Relaxed surfaces of TcW5As12 (P-1)

Miller indices refer to the conventional cell with roughly a = 7.0 Å, b = 10.0 Å, c = 9.1 Å, alpha = 90.0°, beta = 95.9°, gamma = 76.1°. A slab's termination, or an adsorbate's site, needn't be the most stable one. Unless it was free, the lattice is the bulk crystal's, which may come from another functional.

A (001) slab (24 As, 2 Tc and 10 W atoms), relaxed in RPBE:
36
Lattice="7.0377 0 0 -2.4433 9.8065 0 0 0 22.0738" pbc="T T F"
As 3.347 2.541 7.311
As 2.472 5.822 7.292
As 1.698 9.133 7.311
As 0.585 0.178 7.513
As -0.203 3.406 7.524
As -1.024 6.702 7.484
W 4.628 4.612 8.395
W 3.798 7.897 8.4
Tc 5.461 1.356 8.477
W 2.763 0.697 9.201
W 1.936 3.95 9.222
W 1.115 7.224 9.218
As 0.509 1.86 9.806
As -0.318 5.13 9.812
As -1.126 8.417 9.787
As 4.241 2.79 10.188
As 3.43 6.062 10.182
As 2.597 9.323 10.185
As 3.007 0.751 11.889
As 2.174 4.012 11.892
As 1.363 7.284 11.886
As -0.308 1.657 12.287
As -1.116 4.944 12.262
As -1.943 8.214 12.267
W 4.489 2.849 12.856
W 3.668 6.123 12.851
W 2.841 9.377 12.873
Tc 0.143 8.718 13.597
W 1.806 2.177 13.674
W 0.976 5.461 13.679
As -1.23 6.668 14.549
As 0.425 0.089 14.56
As -0.409 3.371 14.59
As 3.906 0.94 14.763
As 3.132 4.252 14.782
As 2.257 7.533 14.763

A (001) slab with H added as an adsorbate (24 As, 1 H, 2 Tc and 10 W atoms), relaxed in RPBE with the first 18 atoms held:
37
Lattice="7.0377 0 0 -2.4433 9.8065 0 0 0 22.0738" pbc="T T F"
As 2.472 5.822 6.042
As 3.347 2.541 6.061
As 1.698 9.133 6.061
As -1.024 6.702 6.234
As 0.585 0.178 6.263
As -0.203 3.406 6.274
W 4.628 4.612 7.145
W 3.798 7.897 7.15
Tc 5.461 1.356 7.227
W 2.763 0.697 7.951
W 1.936 3.95 7.972
W 1.115 7.224 7.968
As -1.126 8.417 8.537
As 0.509 1.86 8.556
As -0.318 5.13 8.562
As 4.241 2.79 8.938
As 3.43 6.062 8.932
As 2.597 9.323 8.935
As 2.999 0.746 10.64
As 2.192 4.004 10.66
As 1.368 7.301 10.657
As -0.301 1.658 11.036
As -1.126 4.947 11.045
As -1.944 8.206 11.029
W 4.485 2.835 11.578
W 3.64 6.123 11.59
W 2.838 9.384 11.613
W 1.81 2.169 12.444
Tc 0.137 8.728 12.364
W 0.934 5.444 12.502
As 0.425 0.087 13.329
As -0.427 3.303 13.332
As -1.292 6.714 13.315
As 3.897 0.931 13.523
As 3.172 4.233 13.529
As 2.289 7.571 13.519
H 0.919 5.456 14.229

A (001) slab with H added as an adsorbate (24 As, 1 H, 2 Tc and 10 W atoms), relaxed in RPBE with the first 18 atoms held:
37
Lattice="7.0377 0 0 -2.4433 9.8065 0 0 0 22.0738" pbc="T T F"
As 2.472 5.822 6.042
As 3.347 2.541 6.061
As 1.698 9.133 6.061
As -1.024 6.702 6.234
As 0.585 0.178 6.263
As -0.203 3.406 6.274
W 4.628 4.612 7.145
W 3.798 7.897 7.15
Tc 5.461 1.356 7.227
W 2.763 0.697 7.951
W 1.936 3.95 7.972
W 1.115 7.224 7.968
As -1.126 8.417 8.537
As 0.509 1.86 8.556
As -0.318 5.13 8.562
As 4.241 2.79 8.938
As 3.43 6.062 8.932
As 2.597 9.323 8.935
As 2.167 4.007 10.638
As 3.013 0.768 10.653
As 1.373 7.272 10.65
As -0.312 1.65 11.046
As -1.115 4.939 11.008
As -1.953 8.22 11.054
W 4.482 2.849 11.6
W 3.667 6.112 11.575
W 2.806 9.38 11.615
W 1.798 2.188 12.433
W 0.978 5.452 12.44
Tc 0.102 8.698 12.447
As 0.374 0.148 13.33
As -1.247 6.588 13.308
As -0.407 3.369 13.356
As 3.91 0.962 13.529
As 3.127 4.247 13.534
As 2.291 7.516 13.516
H -0.015 8.637 14.103

A (001) slab with OH added as an adsorbate (24 As, 1 H, 1 O, 2 Tc and 10 W atoms), relaxed in RPBE with the first 18 atoms held:
38
Lattice="7.0377 0 0 -2.4433 9.8065 0 0 0 22.0738" pbc="T T F"
As 2.472 5.822 6.042
As 3.347 2.541 6.061
As 1.698 9.133 6.061
As -1.024 6.702 6.234
As 0.585 0.178 6.263
As -0.203 3.406 6.274
W 4.628 4.612 7.145
W 3.798 7.897 7.15
Tc 5.461 1.356 7.227
W 2.763 0.697 7.951
W 1.936 3.95 7.972
W 1.115 7.224 7.968
As -1.126 8.417 8.537
As 0.509 1.86 8.556
As -0.318 5.13 8.562
As 4.241 2.79 8.938
As 3.43 6.062 8.932
As 2.597 9.323 8.935
As 3.001 0.741 10.634
As 2.186 4.007 10.682
As 1.351 7.294 10.687
As -0.272 1.661 11.012
As -1.95 8.202 11.026
As -1.08 4.96 11.071
W 4.508 2.825 11.552
W 3.61 6.109 11.59
W 2.849 9.413 11.6
Tc 0.133 8.75 12.364
W 1.828 2.164 12.451
W 0.945 5.445 12.669
As 0.429 0.095 13.324
As -0.481 3.252 13.317
As -1.379 6.721 13.326
As 3.926 0.94 13.521
As 3.31 4.184 13.511
As 2.359 7.682 13.502
O 1.003 5.478 14.67
H 0.184 5.295 15.164

A (001) slab with OH added as an adsorbate (24 As, 1 H, 1 O, 2 Tc and 10 W atoms), relaxed in RPBE with the first 18 atoms held:
38
Lattice="7.0377 0 0 -2.4433 9.8065 0 0 0 22.0738" pbc="T T F"
As 2.472 5.822 6.042
As 3.347 2.541 6.061
As 1.698 9.133 6.061
As -1.024 6.702 6.234
As 0.585 0.178 6.263
As -0.203 3.406 6.274
W 4.628 4.612 7.145
W 3.798 7.897 7.15
Tc 5.461 1.356 7.227
W 2.763 0.697 7.951
W 1.936 3.95 7.972
W 1.115 7.224 7.968
As -1.126 8.417 8.537
As 0.509 1.86 8.556
As -0.318 5.13 8.562
As 4.241 2.79 8.938
As 3.43 6.062 8.932
As 2.597 9.323 8.935
As 3.042 0.717 10.601
As 1.372 7.308 10.594
As 2.183 4.015 10.679
As -1.965 8.227 10.972
As -0.286 1.654 11.06
As -1.151 4.931 11.069
W 3.637 6.185 11.588
W 2.836 9.378 11.601
W 4.484 2.767 11.7
Tc 0.115 8.7 12.3
W 1.85 2.112 12.455
W 0.968 5.542 12.456
As 0.416 0.071 13.281
As -1.264 6.685 13.268
As 3.816 0.776 13.54
O 5.582 2.961 13.526
As 2.229 7.57 13.515
As 3.087 4.337 13.569
As 0.514 3.58 14.028
H 5.013 3.329 14.238
